Relaxed point defects in CdTiO3 (R-3)

Each is one defect in a periodic cell, named by the atoms that it adds and removes. Nearby atoms may have rearranged, and its site needn't be the most stable one. Unless it was free, the lattice is the bulk crystal's, which may come from another functional.

O in place of one Cd atom (Cd15O49Ti16, charge -4), loosely relaxed in r2SCAN:
80
Lattice="-5.247 -9.0881 0 -10.494 0 0 -5.247 -3.0294 -9.9121" pbc="T T T"
Ti -10.507 -9.097 -9.768
Ti -7.857 -4.552 -9.766
Ti -13.115 -4.53 -9.769
Ti -15.743 -9.088 -9.662
O -9.442 -10.369 -9.004
O -14.746 -4.82 -9.001
O -7.292 -2.991 -9.005
O -14.672 -10.41 -8.86
O -17.423 -9.354 -8.861
O -12.14 -9.339 -8.858
O -15.126 -7.5 -8.863
O -9.838 -7.527 -8.853
O -6.828 -5.844 -8.858
O -12.507 -2.992 -8.863
O -12.087 -5.89 -8.849
O -9.547 -4.763 -8.845
Cd -13.167 -7.61 -7.845
Cd -7.81 -7.597 -7.848
Cd -10.501 -2.966 -7.847
Cd -18.903 -10.859 -7.188
Cd -12.623 -10.941 -7.183
Cd -15.691 -5.461 -7.185
Cd -10.491 -6.06 -7.026
O -5.256 -3.027 -6.794
O -16.313 -10.688 -6.091
O -8.96 -8.916 -6.074
O -14.072 -8.781 -6.092
O -16.839 -7.794 -6.094
O -13.738 -5.961 -6.066
O -8.786 -3.298 -6.068
O -11.592 -7.71 -6.044
O -8.51 -6.184 -6.044
O -11.375 -4.28 -6.047
O -11.645 -10.445 -5.419
O -6.118 -4.861 -5.421
O -13.726 -2.878 -5.431
Ti -15.742 -9.087 -5.314
Ti -10.555 -9.013 -5.066
Ti -7.903 -4.634 -5.062
Ti -13.016 -4.528 -5.063
Ti -5.248 -3.03 -4.969
Ti -7.882 -7.655 -4.749
Ti -13.186 -7.524 -4.748
Ti -10.417 -2.995 -4.75
O -6.819 -8.973 -3.914
O -14.857 -7.785 -3.913
O -9.806 -1.418 -3.915
O -9.571 -7.832 -3.84
O -12.491 -5.972 -3.838
O -9.42 -4.376 -3.84
O -4.093 -4.302 -3.771
O -6.929 -3.388 -3.772
O -4.713 -1.395 -3.777
O -12.144 -8.611 -3.68
O -7.456 -6.211 -3.684
O -11.879 -3.35 -3.684
Cd -5.329 -5.945 -3.14
Cd -2.677 -1.641 -3.136
Cd -7.731 -1.497 -3.141
Cd -10.494 -6.059 -2.906
Cd -15.74 -9.086 -2.116
Cd -10.498 -9.11 -2.007
Cd -13.135 -4.529 -2.004
Cd -7.849 -4.535 -2.004
O -13.699 -9.143 -1.189
O -8.453 -9.131 -1.242
O -6.223 -7.292 -1.191
O -14.175 -6.293 -1.246
O -8.855 -2.753 -1.247
O -11.559 -1.739 -1.189
O -11.427 -7.316 -1.111
O -8.938 -6.236 -1.111
O -11.119 -4.619 -1.108
O -5.822 -4.587 -1.128
O -3.609 -2.745 -1.129
O -6.306 -1.752 -1.13
Ti -13.143 -7.554 -0.331
Ti -7.875 -7.604 -0.331
Ti -10.461 -3.015 -0.329
Ti -5.244 -3.03 -0.229

O in place of one Cd atom (Cd15O49Ti16, charge +1, atomic moments summing to 0.9 μB), loosely relaxed in r2SCAN:
80
Lattice="-5.247 -9.0881 0 -10.494 0 0 -5.247 -3.0294 -9.9121" pbc="T T T"
Ti -10.636 -9.006 -9.808
Ti -12.922 -4.541 -9.794
Ti -7.857 -4.466 -9.669
Ti -15.744 -9.071 -9.631
O -12.382 -2.97 -8.88
O -9.552 -10.912 -8.839
O -14.724 -10.351 -8.789
O -17.465 -9.389 -8.823
O -12.171 -9.349 -8.823
O -9.873 -7.575 -8.812
O -15.197 -7.446 -8.797
O -12.093 -5.841 -8.77
O -6.772 -5.81 -8.799
O -9.539 -4.835 -8.795
O -14.847 -4.129 -8.781
O -7.406 -2.936 -8.828
O -4.905 -2.968 -8.364
Cd -13.163 -7.599 -7.858
Cd -7.838 -7.559 -7.861
Cd -10.424 -3.022 -7.8
Cd -18.381 -10.669 -6.965
Cd -12.971 -10.694 -6.995
Cd -15.768 -5.92 -6.967
Cd -10.499 -6.066 -6.931
O -14.048 -8.894 -6.059
O -8.809 -8.84 -6.101
O -11.553 -7.791 -6.078
O -16.756 -7.743 -6.065
O -13.745 -6.113 -6.081
O -8.468 -6.106 -6.062
O -16.371 -10.66 -6.029
O -11.074 -10.649 -5.985
O -11.449 -4.286 -6.03
O -6.238 -4.277 -5.966
O -14.125 -3.229 -5.956
O -8.929 -3.218 -6.009
Ti -15.729 -9.081 -5.217
Ti -10.464 -9.093 -5.211
Ti -13.117 -4.56 -5.17
Ti -7.878 -4.539 -5.153
Ti -5.233 -3.028 -4.766
Ti -13.107 -7.591 -4.744
Ti -7.856 -7.576 -4.73
Ti -10.516 -3.024 -4.682
O -12.034 -8.854 -3.857
O -6.8 -8.867 -3.859
O -14.762 -7.85 -3.855
O -9.514 -7.835 -3.876
O -12.518 -6.036 -3.842
O -7.332 -6.009 -3.817
O -4.21 -4.385 -3.826
O -9.445 -4.304 -3.785
O -12.15 -3.329 -3.806
O -6.9 -3.296 -3.787
O -9.912 -1.454 -3.818
O -4.618 -1.46 -3.839
Cd -7.861 -1.496 -3.052
Cd -10.478 -6.068 -2.973
Cd -5.311 -6.096 -3.024
Cd -2.603 -1.525 -2.961
Cd -10.478 -9.116 -2.105
Cd -13.231 -4.64 -2.056
Cd -15.703 -9.085 -2.021
Cd -7.932 -4.453 -2.002
O -13.604 -9.168 -1.209
O -8.511 -9.143 -1.122
O -11.393 -7.304 -1.139
O -6.254 -7.322 -1.132
O -8.962 -6.198 -1.056
O -11.204 -4.61 -1.137
O -5.91 -4.621 -1.074
O -3.587 -2.818 -1.091
O -6.249 -1.762 -1.097
O -11.589 -1.682 -1.098
O -14.21 -6.357 -0.922
O -8.904 -2.727 -0.835
Ti -12.978 -7.643 -0.301
Ti -7.921 -7.577 -0.253
Ti -10.665 -3.118 -0.285
Ti -5.139 -3.048 -0.153

O in place of one Cd atom (Cd15O49Ti16, charge -1, atomic moments summing to 0.9 μB), loosely relaxed in r2SCAN:
80
Lattice="-5.247 -9.0881 0 -10.494 0 0 -5.247 -3.0294 -9.9121" pbc="T T T"
Ti -15.733 -9.052 -9.66
Ti -10.613 -9.057 -9.73
Ti -7.845 -4.527 -9.654
Ti -13.179 -4.575 -9.646
O -10.186 -11.075 -9.047
O -7.348 -2.951 -8.868
O -14.722 -10.41 -8.837
O -17.431 -9.389 -8.842
O -12.224 -9.305 -8.843
O -15.15 -7.54 -8.784
O -9.902 -7.512 -8.815
O -12.073 -5.855 -8.781
O -6.836 -5.872 -8.809
O -14.773 -4.894 -8.83
O -9.544 -4.788 -8.808
O -12.544 -2.953 -8.804
O -9.51 -10.16 -8.361
Cd -7.859 -7.605 -7.871
Cd -10.491 -3.024 -7.858
Cd -13.151 -7.569 -7.821
Cd -12.965 -10.721 -7.047
Cd -10.493 -6.067 -6.978
Cd -15.738 -5.869 -7.021
Cd -18.369 -10.746 -6.867
O -16.345 -10.661 -6.052
O -8.791 -8.851 -6.057
O -16.73 -7.731 -6.065
O -8.478 -6.124 -6.057
O -11.09 -10.648 -5.968
O -14.022 -8.918 -6.038
O -11.528 -7.784 -6.028
O -13.736 -6.157 -6.012
O -11.464 -4.294 -6.041
O -6.249 -4.278 -5.98
O -14.168 -3.32 -5.972
O -8.932 -3.234 -6.04
Ti -15.714 -9.077 -5.223
Ti -10.459 -9.107 -5.177
Ti -7.879 -4.551 -5.168
Ti -13.116 -4.588 -5.137
Ti -5.249 -3.049 -4.766
Ti -13.095 -7.615 -4.701
Ti -7.854 -7.588 -4.727
Ti -10.488 -3.031 -4.699
O -6.801 -8.895 -3.874
O -4.589 -1.48 -3.854
O -12.041 -8.906 -3.826
O -14.764 -7.867 -3.843
O -9.506 -7.838 -3.847
O -12.52 -6.053 -3.793
O -7.292 -6.017 -3.846
O -4.19 -4.369 -3.792
O -9.443 -4.334 -3.829
O -12.135 -3.336 -3.82
O -6.9 -3.306 -3.807
O -9.905 -1.464 -3.838
Cd -5.266 -6.08 -2.974
Cd -10.482 -6.063 -2.936
Cd -2.585 -1.552 -2.93
Cd -7.884 -1.542 -2.923
Cd -10.473 -9.181 -2.072
Cd -15.752 -9.053 -2.001
Cd -13.181 -4.606 -1.97
Cd -7.861 -4.568 -2.02
O -8.48 -9.161 -1.163
O -11.432 -7.376 -1.164
O -6.336 -7.246 -1.232
O -13.72 -9.179 -1.1
O -8.991 -6.248 -1.102
O -11.149 -4.614 -1.08
O -5.851 -4.615 -1.078
O -8.845 -2.8 -1.117
O -3.59 -2.779 -1.093
O -11.543 -1.711 -1.095
O -6.313 -1.746 -1.081
O -14.207 -6.381 -0.962
Ti -12.971 -7.636 -0.278
Ti -7.922 -7.612 -0.276
Ti -10.501 -3.022 -0.231
Ti -5.227 -3.005 -0.199

O in place of one Cd atom (Cd15O49Ti16, charge -3, atomic moments summing to 0.9 μB), relaxed in r2SCAN:
80
Lattice="-5.247 -9.0881 0 -10.494 0 0 -5.247 -3.0294 -9.9121" pbc="T T T"
Ti -15.728 -9.077 -9.699
Ti -10.477 -9.096 -9.703
Ti -13.134 -4.518 -9.684
Ti -7.852 -4.5 -9.703
O -9.394 -10.322 -8.88
O -17.396 -9.327 -8.855
O -12.153 -9.307 -8.859
O -6.816 -5.845 -8.851
O -14.748 -4.843 -8.881
O -7.317 -2.928 -8.941
O -14.682 -10.379 -8.846
O -15.125 -7.506 -8.847
O -9.853 -7.496 -8.841
O -12.063 -5.852 -8.831
O -9.527 -4.766 -8.817
O -12.494 -2.958 -8.843
Cd -13.128 -7.578 -7.868
Cd -7.828 -7.573 -7.867
Cd -10.494 -2.976 -7.877
Cd -18.561 -10.691 -7.066
Cd -12.922 -10.737 -7.085
Cd -15.723 -5.801 -7.108
Cd -10.457 -6.022 -7
O -6.546 -3.725 -6.445
O -16.439 -10.627 -6.103
O -14.025 -8.901 -6.107
O -8.792 -8.808 -6.072
O -16.745 -7.73 -6.1
O -11.516 -7.734 -6.068
O -13.696 -6.116 -6.059
O -8.426 -6.098 -6.051
O -11.453 -4.273 -6.07
O -14.181 -3.317 -6.058
O -8.969 -3.202 -6.077
O -11.032 -10.552 -6.039
Ti -15.724 -9.074 -5.303
Ti -10.453 -9.059 -5.173
O -5.83 -5.046 -5.169
Ti -7.79 -4.531 -5.164
Ti -13.11 -4.535 -5.14
Ti -5.291 -3.067 -4.928
Ti -13.106 -7.555 -4.758
Ti -10.449 -3.007 -4.771
Ti -7.842 -7.561 -4.714
O -6.794 -8.893 -3.897
O -12.053 -8.847 -3.858
O -14.775 -7.81 -3.913
O -12.471 -6.025 -3.855
O -9.413 -4.317 -3.886
O -12.077 -3.283 -3.858
O -6.918 -3.239 -3.853
O -4.65 -1.463 -3.891
O -9.873 -1.423 -3.915
O -9.511 -7.835 -3.85
O -7.426 -6.071 -3.68
O -4.019 -4.2 -3.739
Cd -5.231 -5.96 -3.059
Cd -7.866 -1.48 -2.968
Cd -2.655 -1.548 -3.004
Cd -10.449 -6.035 -2.943
Cd -15.747 -9.053 -2.095
Cd -10.502 -9.097 -2.06
Cd -13.092 -4.506 -2.005
Cd -7.848 -4.516 -2.015
O -8.462 -9.119 -1.209
O -6.199 -7.277 -1.16
O -14.176 -6.265 -1.196
O -8.833 -2.736 -1.184
O -11.54 -1.703 -1.152
O -13.728 -9.125 -1.138
O -11.451 -7.302 -1.133
O -8.937 -6.239 -1.122
O -11.085 -4.576 -1.132
O -5.82 -4.567 -1.134
O -3.586 -2.721 -1.105
O -6.302 -1.708 -1.113
Ti -7.848 -7.578 -0.294
Ti -13.14 -7.54 -0.275
Ti -10.469 -2.987 -0.273
Ti -5.237 -3.01 -0.248

O in place of one Ti atom (Cd16O49Ti15, charge -2), loosely relaxed in r2SCAN:
80
Lattice="-5.247 -9.0881 0 -10.494 0 0 -5.247 -3.0294 -9.9121" pbc="T T T"
Ti -15.728 -9.092 -9.676
Ti -10.49 -9.114 -9.658
Ti -13.126 -4.551 -9.68
Ti -7.862 -4.538 -9.66
O -6.818 -5.892 -8.863
O -12.474 -2.975 -8.866
O -14.694 -10.416 -8.803
O -9.433 -10.429 -8.83
O -17.402 -9.333 -8.825
O -12.166 -9.335 -8.837
O -15.096 -7.527 -8.821
O -9.887 -7.536 -8.814
O -12.063 -5.856 -8.815
O -14.79 -4.787 -8.835
O -9.522 -4.817 -8.808
O -7.24 -2.978 -8.815
Cd -7.879 -7.553 -7.854
Cd -10.504 -3.059 -7.859
Cd -13.077 -7.577 -7.836
Cd -5.247 -3.022 -7.66
Cd -13.19 -10.616 -6.97
Cd -18.33 -10.531 -6.992
Cd -15.713 -6.115 -7.002
Cd -10.469 -6.083 -6.973
O -6.343 -4.424 -6.288
O -13.979 -3.274 -6.278
O -11.168 -10.469 -6.24
O -16.317 -10.661 -6.071
O -14.088 -8.797 -6.057
O -8.852 -8.825 -6.061
O -16.802 -7.826 -6.101
O -11.402 -4.308 -6.062
O -11.574 -7.696 -5.99
O -8.511 -6.174 -6.019
O -13.739 -6.09 -6.043
O -8.935 -3.254 -6.047
Ti -13.119 -4.444 -5.288
Ti -10.528 -9.196 -5.207
Ti -15.754 -9.089 -5.192
Ti -7.746 -4.543 -5.228
Ti -7.921 -7.576 -4.72
Ti -13.113 -7.533 -4.712
Ti -10.452 -3.073 -4.707
O -12.082 -8.873 -3.851
O -6.8 -8.893 -3.868
O -14.801 -7.826 -3.852
O -7.186 -6.046 -3.902
O -12.173 -3.287 -3.894
O -9.866 -1.479 -3.853
O -9.513 -7.792 -3.805
O -12.637 -5.963 -3.788
O -9.516 -4.395 -3.831
O -4.207 -4.194 -3.789
O -7.104 -3.435 -3.788
O -5.143 -3.118 -3.817
O -4.546 -1.289 -3.804
Cd -10.575 -6.083 -2.955
Cd -7.806 -1.553 -2.981
Cd -5.237 -6.053 -2.915
Cd -2.585 -1.525 -2.941
Cd -15.718 -9.101 -2.062
Cd -10.48 -9.088 -2.031
Cd -7.908 -4.595 -2.043
Cd -13.09 -4.527 -1.997
O -8.464 -9.154 -1.084
O -13.71 -9.147 -1.128
O -11.451 -7.313 -1.11
O -6.2 -7.336 -1.106
O -14.172 -6.268 -1.11
O -8.923 -6.289 -1.09
O -11.075 -4.605 -1.098
O -5.85 -4.619 -1.101
O -8.825 -2.767 -1.11
O -3.585 -2.773 -1.098
O -11.543 -1.725 -1.125
O -6.298 -1.733 -1.106
Ti -5.249 -3.045 -0.261
Ti -13.121 -7.592 -0.247
Ti -7.848 -7.593 -0.23
Ti -10.478 -3.012 -0.246

O in place of one Ti atom (Cd16O49Ti15, charge -4), loosely relaxed in r2SCAN:
80
Lattice="-5.247 -9.0881 0 -10.494 0 0 -5.247 -3.0294 -9.9121" pbc="T T T"
Ti -13.127 -4.533 -9.683
Ti -7.883 -4.527 -9.682
Ti -15.739 -9.076 -9.63
Ti -10.494 -9.098 -9.643
O -12.384 -2.954 -8.996
O -6.84 -5.884 -8.877
O -14.822 -4.772 -8.876
O -14.714 -10.422 -8.787
O -9.427 -10.423 -8.836
O -17.42 -9.291 -8.805
O -12.173 -9.336 -8.826
O -15.099 -7.508 -8.795
O -9.906 -7.528 -8.781
O -12.085 -5.829 -8.787
O -9.532 -4.81 -8.801
O -7.238 -2.982 -8.821
Cd -13.083 -7.563 -7.813
Cd -7.904 -7.511 -7.819
Cd -10.532 -3.072 -7.795
Cd -5.228 -3.027 -7.613
Cd -18.338 -10.478 -6.981
Cd -15.743 -6.113 -6.983
Cd -13.166 -10.604 -6.945
Cd -10.492 -6.067 -6.864
O -13.741 -3.379 -6.689
O -6.359 -4.422 -6.304
O -11.143 -10.484 -6.243
O -16.336 -10.647 -6.063
O -14.135 -8.806 -6.095
O -16.817 -7.824 -6.086
O -8.876 -8.823 -6.036
O -11.623 -7.72 -6.024
O -13.792 -6.081 -6.019
O -8.495 -6.149 -6.032
O -11.381 -4.285 -6.003
O -8.92 -3.221 -6.029
Ti -13.253 -4.39 -5.252
Ti -15.748 -9.086 -5.18
Ti -10.559 -9.217 -5.128
Ti -7.709 -4.461 -5.147
Ti -7.962 -7.562 -4.73
Ti -13.111 -7.485 -4.707
Ti -10.485 -3.087 -4.703
O -4.263 -3.504 -4.483
O -12.162 -8.871 -3.868
O -6.862 -8.911 -3.855
O -14.822 -7.834 -3.857
O -7.258 -6.035 -3.869
O -9.867 -1.461 -3.86
O -9.546 -7.693 -3.844
O -12.446 -6.056 -3.815
O -9.518 -4.354 -3.813
O -7.059 -3.424 -3.777
O -12.164 -3.271 -3.845
O -4.749 -1.138 -3.707
O -3.997 -4.649 -3.625
Cd -2.782 -1.572 -3.057
Cd -7.782 -1.574 -3.023
Cd -5.356 -6.133 -2.882
Cd -10.5 -6.031 -2.89
Cd -15.77 -9.15 -2.102
Cd -10.547 -9.024 -1.983
Cd -13.033 -4.533 -1.958
Cd -7.897 -4.547 -2.042
O -13.758 -9.121 -1.145
O -8.497 -9.135 -1.074
O -6.207 -7.361 -1.082
O -11.467 -7.26 -1.089
O -8.909 -6.257 -1.052
O -14.197 -6.241 -1.098
O -11.057 -4.596 -1.065
O -3.621 -2.769 -1.099
O -8.839 -2.744 -1.116
O -11.585 -1.742 -1.141
O -6.322 -1.746 -1.092
O -5.883 -4.612 -1.04
Ti -13.157 -7.588 -0.259
Ti -7.859 -7.595 -0.206
Ti -10.49 -2.973 -0.236
Ti -5.265 -3.03 -0.221

O in place of one Ti atom (Cd16O49Ti15, charge -1, atomic moments summing to 0.9 μB), loosely relaxed in r2SCAN:
80
Lattice="-5.247 -9.0881 0 -10.494 0 0 -5.247 -3.0294 -9.9121" pbc="T T T"
Ti -15.725 -9.094 -9.69
Ti -10.493 -9.122 -9.655
Ti -13.119 -4.547 -9.679
Ti -7.85 -4.546 -9.665
O -6.807 -5.895 -8.857
O -12.469 -2.973 -8.868
O -14.691 -10.418 -8.811
O -9.432 -10.43 -8.83
O -17.398 -9.336 -8.832
O -12.169 -9.341 -8.836
O -15.097 -7.531 -8.825
O -9.883 -7.54 -8.824
O -12.056 -5.86 -8.826
O -14.782 -4.789 -8.834
O -9.516 -4.826 -8.825
O -7.238 -2.99 -8.815
Cd -13.083 -7.575 -7.853
Cd -7.872 -7.562 -7.87
Cd -10.493 -3.061 -7.881
Cd -5.24 -3.027 -7.662
Cd -13.192 -10.609 -6.982
Cd -18.324 -10.531 -7.002
Cd -15.707 -6.12 -7.007
Cd -10.462 -6.09 -7.015
O -13.973 -3.262 -6.257
O -11.171 -10.475 -6.233
O -6.322 -4.425 -6.248
O -16.308 -10.666 -6.066
O -14.09 -8.787 -6.053
O -8.855 -8.823 -6.06
O -16.812 -7.824 -6.088
O -11.382 -4.315 -6.08
O -11.576 -7.686 -6.006
O -8.518 -6.177 -6.023
O -13.737 -6.086 -6.037
O -8.926 -3.253 -6.045
Ti -7.762 -4.573 -5.252
Ti -13.068 -4.44 -5.316
Ti -10.557 -9.155 -5.248
Ti -15.752 -9.088 -5.195
Ti -7.914 -7.59 -4.72
Ti -13.131 -7.522 -4.712
Ti -10.436 -3.052 -4.708
O -12.075 -8.861 -3.864
O -6.801 -8.894 -3.862
O -7.211 -6.034 -3.893
O -12.174 -3.298 -3.906
O -9.517 -7.852 -3.8
O -14.801 -7.828 -3.846
O -12.652 -5.934 -3.79
O -9.467 -4.368 -3.823
O -4.365 -4.106 -3.797
O -7.067 -3.387 -3.8
O -9.869 -1.474 -3.847
O -4.565 -1.352 -3.824
O -5.21 -3.068 -3.56
Cd -10.556 -6.086 -2.978
Cd -7.828 -1.507 -2.954
Cd -5.263 -6.093 -2.889
Cd -2.57 -1.528 -2.932
Cd -15.72 -9.109 -2.039
Cd -10.483 -9.077 -2.018
Cd -7.914 -4.591 -2.024
Cd -13.068 -4.549 -1.984
O -8.461 -9.169 -1.093
O -13.706 -9.147 -1.128
O -11.46 -7.299 -1.126
O -6.202 -7.346 -1.1
O -14.18 -6.271 -1.118
O -8.925 -6.309 -1.106
O -11.048 -4.607 -1.114
O -5.86 -4.625 -1.109
O -8.816 -2.761 -1.114
O -3.575 -2.798 -1.118
O -11.54 -1.738 -1.126
O -6.286 -1.73 -1.114
Ti -5.243 -3.051 -0.271
Ti -13.119 -7.588 -0.249
Ti -7.852 -7.603 -0.229
Ti -10.468 -3.019 -0.243

O in place of one Ti atom (Cd16O49Ti15, charge -3, atomic moments summing to 0.9 μB), loosely relaxed in r2SCAN:
80
Lattice="-5.247 -9.0881 0 -10.494 0 0 -5.247 -3.0294 -9.9121" pbc="T T T"
Ti -13.126 -4.555 -9.679
Ti -7.87 -4.537 -9.679
Ti -15.722 -9.083 -9.649
Ti -10.485 -9.109 -9.648
O -6.824 -5.882 -8.866
O -12.476 -2.979 -8.858
O -14.689 -10.415 -8.797
O -9.426 -10.427 -8.816
O -17.399 -9.327 -8.809
O -12.159 -9.339 -8.837
O -15.098 -7.517 -8.807
O -9.88 -7.533 -8.818
O -12.064 -5.858 -8.82
O -14.799 -4.775 -8.835
O -9.528 -4.817 -8.829
O -7.243 -2.982 -8.823
Cd -10.5 -3.06 -7.857
Cd -13.072 -7.583 -7.837
Cd -7.873 -7.544 -7.841
Cd -5.249 -3.013 -7.643
Cd -18.352 -10.534 -6.966
Cd -15.726 -6.088 -6.985
Cd -10.451 -6.094 -6.951
Cd -13.167 -10.617 -6.948
O -11.148 -10.463 -6.25
O -6.34 -4.395 -6.286
O -13.977 -3.295 -6.267
O -16.339 -10.649 -6.081
O -14.103 -8.814 -6.074
O -8.839 -8.805 -6.061
O -16.786 -7.808 -6.104
O -13.734 -6.106 -6.083
O -11.395 -4.311 -6.088
O -8.959 -3.238 -6.071
O -11.585 -7.705 -6.018
O -8.482 -6.144 -6.045
Ti -13.102 -4.483 -5.306
Ti -10.507 -9.21 -5.164
Ti -15.763 -9.085 -5.196
Ti -7.734 -4.473 -5.192
Ti -13.102 -7.539 -4.74
Ti -7.933 -7.53 -4.733
Ti -10.468 -3.071 -4.719
O -6.816 -8.875 -3.869
O -12.097 -8.843 -3.852
O -14.792 -7.846 -3.86
O -7.189 -6.003 -3.898
O -9.585 -4.399 -3.853
O -12.197 -3.277 -3.911
O -9.885 -1.477 -3.859
O -9.854 -10.222 -3.769
O -9.506 -7.67 -3.839
O -12.56 -6.001 -3.835
O -4.07 -4.503 -3.791
O -7.225 -3.361 -3.814
O -4.937 -3.397 -3.752
Cd -7.802 -1.507 -2.986
Cd -2.665 -1.528 -3.005
Cd -10.571 -6.062 -2.908
Cd -5.279 -6.136 -2.884
Cd -15.737 -9.136 -2.083
Cd -7.91 -4.561 -2.078
Cd -10.491 -9.049 -2.026
Cd -13.073 -4.546 -2.007
O -13.72 -9.14 -1.122
O -8.467 -9.144 -1.088
O -6.189 -7.362 -1.09
O -11.449 -7.307 -1.083
O -14.166 -6.269 -1.092
O -8.908 -6.263 -1.072
O -11.082 -4.604 -1.077
O -5.866 -4.632 -1.086
O -8.836 -2.759 -1.099
O -3.585 -2.784 -1.112
O -11.559 -1.741 -1.141
O -6.301 -1.727 -1.099
Ti -5.252 -3.046 -0.276
Ti -13.127 -7.594 -0.227
Ti -7.847 -7.594 -0.224
Ti -10.487 -2.999 -0.236

Cd in place of one O atom (Cd17O47Ti16, charge +2), loosely relaxed in r2SCAN:
80
Lattice="-5.247 -9.0881 0 -10.494 0 0 -5.247 -3.0294 -9.9121" pbc="T T T"
Ti -15.709 -9.087 -9.666
Ti -7.87 -4.542 -9.719
Ti -10.476 -9.094 -9.625
O -12.176 -5.914 -8.988
O -9.535 -4.838 -8.895
O -12.515 -3.032 -8.872
O -14.64 -10.369 -8.802
O -9.4 -10.406 -8.762
O -17.376 -9.366 -8.805
O -12.122 -9.394 -8.787
O -15.12 -7.504 -8.812
O -9.895 -7.499 -8.797
O -6.801 -5.857 -8.848
O -14.726 -4.799 -8.841
O -7.289 -2.996 -8.814
Cd -13.098 -7.63 -7.911
Cd -7.853 -7.581 -7.926
Cd -10.345 -3.007 -7.94
Cd -5.26 -3.037 -7.933
Cd -12.481 -4.532 -7.14
Cd -13.091 -10.599 -6.995
Cd -18.38 -10.547 -6.951
Cd -15.777 -6.056 -7.008
Cd -10.357 -6.027 -6.884
O -11.091 -10.624 -6.066
O -14.072 -8.824 -6.061
O -8.845 -8.764 -6.083
O -16.79 -7.806 -6.09
O -11.589 -7.749 -6.077
O -8.355 -6.112 -6.099
O -6.199 -4.236 -6.09
O -16.35 -10.701 -6.046
O -14.144 -3.269 -5.986
O -8.928 -3.217 -6.042
O -13.823 -6.061 -5.94
Ti -15.758 -9.068 -5.223
Ti -10.486 -9.012 -5.205
Ti -7.831 -4.557 -5.196
Ti -5.321 -2.915 -4.776
Ti -13.148 -7.601 -4.733
Ti -7.856 -7.569 -4.722
Ti -13.376 -4.591 -4.72
Ti -10.39 -2.96 -4.707
O -12.119 -3.36 -3.978
O -6.821 -8.903 -3.881
O -12.034 -8.824 -3.854
O -14.806 -7.871 -3.869
O -9.531 -7.786 -3.886
O -7.245 -5.99 -3.868
O -9.437 -4.371 -3.902
O -6.924 -3.258 -3.883
O -4.634 -1.41 -3.889
O -9.875 -1.468 -3.828
O -12.588 -6.027 -3.723
O -4.336 -4.287 -3.688
Cd -2.618 -1.561 -2.961
Cd -7.825 -1.462 -3.013
Cd -5.278 -6.138 -2.851
Cd -10.498 -6.043 -2.913
Cd -15.768 -9.114 -2.031
Cd -10.455 -9.061 -2.04
Cd -7.859 -4.54 -2.04
Cd -13.102 -4.578 -1.756
O -13.713 -9.118 -1.193
O -3.6 -2.758 -1.178
O -8.886 -2.742 -1.222
O -6.288 -1.723 -1.197
O -8.449 -9.139 -1.127
O -11.438 -7.309 -1.089
O -6.178 -7.341 -1.076
O -14.184 -6.309 -1.07
O -8.901 -6.262 -1.103
O -11.047 -4.609 -1.107
O -5.849 -4.636 -1.086
O -11.568 -1.759 -1.146
Ti -7.848 -7.579 -0.257
Ti -5.26 -3.038 -0.273
Ti -13.086 -7.588 -0.224
Ti -10.494 -3.027 -0.237
Ti -7.913 -1.529 -0.023

Cd in place of one O atom (Cd17O47Ti16, charge +4), loosely relaxed in r2SCAN:
80
Lattice="-5.247 -9.0881 0 -10.494 0 0 -5.247 -3.0294 -9.9121" pbc="T T T"
Ti -15.674 -9.064 -9.66
Ti -7.869 -4.529 -9.682
Ti -10.446 -9.168 -9.623
O -9.768 -7.557 -8.883
O -14.595 -10.31 -8.766
O -17.345 -9.383 -8.789
O -15.122 -7.481 -8.77
O -12.053 -5.899 -8.818
O -6.778 -5.836 -8.817
O -9.538 -4.851 -8.812
O -14.701 -4.77 -8.829
O -12.403 -3.045 -8.817
O -7.324 -2.998 -8.767
O -9.357 -10.441 -8.724
O -12.07 -9.433 -8.749
Cd -10.354 -2.964 -8.004
Cd -13.098 -7.697 -7.929
Cd -7.774 -7.596 -7.91
Cd -5.309 -3.009 -7.926
Cd -12.981 -4.541 -7.318
Cd -10.33 -6.214 -7.114
Cd -15.787 -6.063 -6.956
Cd -13.134 -10.627 -6.94
Cd -18.35 -10.515 -6.896
O -8.86 -8.751 -6.071
O -16.791 -7.813 -6.084
O -8.418 -6.128 -6.093
O -6.205 -4.229 -6.078
O -9.049 -3.307 -6.094
O -16.304 -10.724 -6.033
O -11.126 -10.594 -6.029
O -14.041 -8.785 -6.036
O -11.56 -7.648 -6.037
O -13.767 -5.982 -5.888
O -14.117 -3.229 -5.914
Ti -15.741 -9.049 -5.211
Ti -10.481 -8.991 -5.174
Ti -7.864 -4.595 -5.211
Ti -5.36 -2.891 -4.76
Ti -13.137 -7.562 -4.692
Ti -7.862 -7.586 -4.7
Ti -13.412 -4.546 -4.608
Ti -10.331 -2.9 -4.642
O -12.075 -3.347 -4.053
O -6.806 -8.92 -3.88
O -14.808 -7.828 -3.87
O -7.237 -5.99 -3.896
O -9.421 -4.363 -3.882
O -6.957 -3.252 -3.893
O -4.646 -1.396 -3.863
O -12.025 -8.777 -3.836
O -9.515 -7.796 -3.845
O -9.813 -1.409 -3.79
O -12.599 -5.982 -3.656
O -4.364 -4.244 -3.61
Cd -7.764 -1.435 -3.031
Cd -10.49 -6.042 -2.898
Cd -2.613 -1.555 -2.934
Cd -5.295 -6.134 -2.829
Cd -7.854 -4.56 -2.063
Cd -15.735 -9.103 -2.009
Cd -10.433 -9.054 -2.014
Cd -13.097 -4.618 -1.653
O -8.831 -2.775 -1.168
O -6.261 -1.761 -1.173
O -13.67 -9.151 -1.132
O -8.446 -9.148 -1.084
O -6.164 -7.357 -1.054
O -11.409 -7.307 -1.066
O -14.165 -6.378 -1.063
O -8.886 -6.262 -1.083
O -11.026 -4.584 -1.087
O -5.868 -4.648 -1.058
O -3.576 -2.761 -1.139
O -11.551 -1.741 -1.113
Ti -5.21 -3.094 -0.274
Ti -13.033 -7.58 -0.167
Ti -7.841 -7.576 -0.228
Ti -10.501 -3.011 -0.194
Ti -7.862 -1.556 -0.116
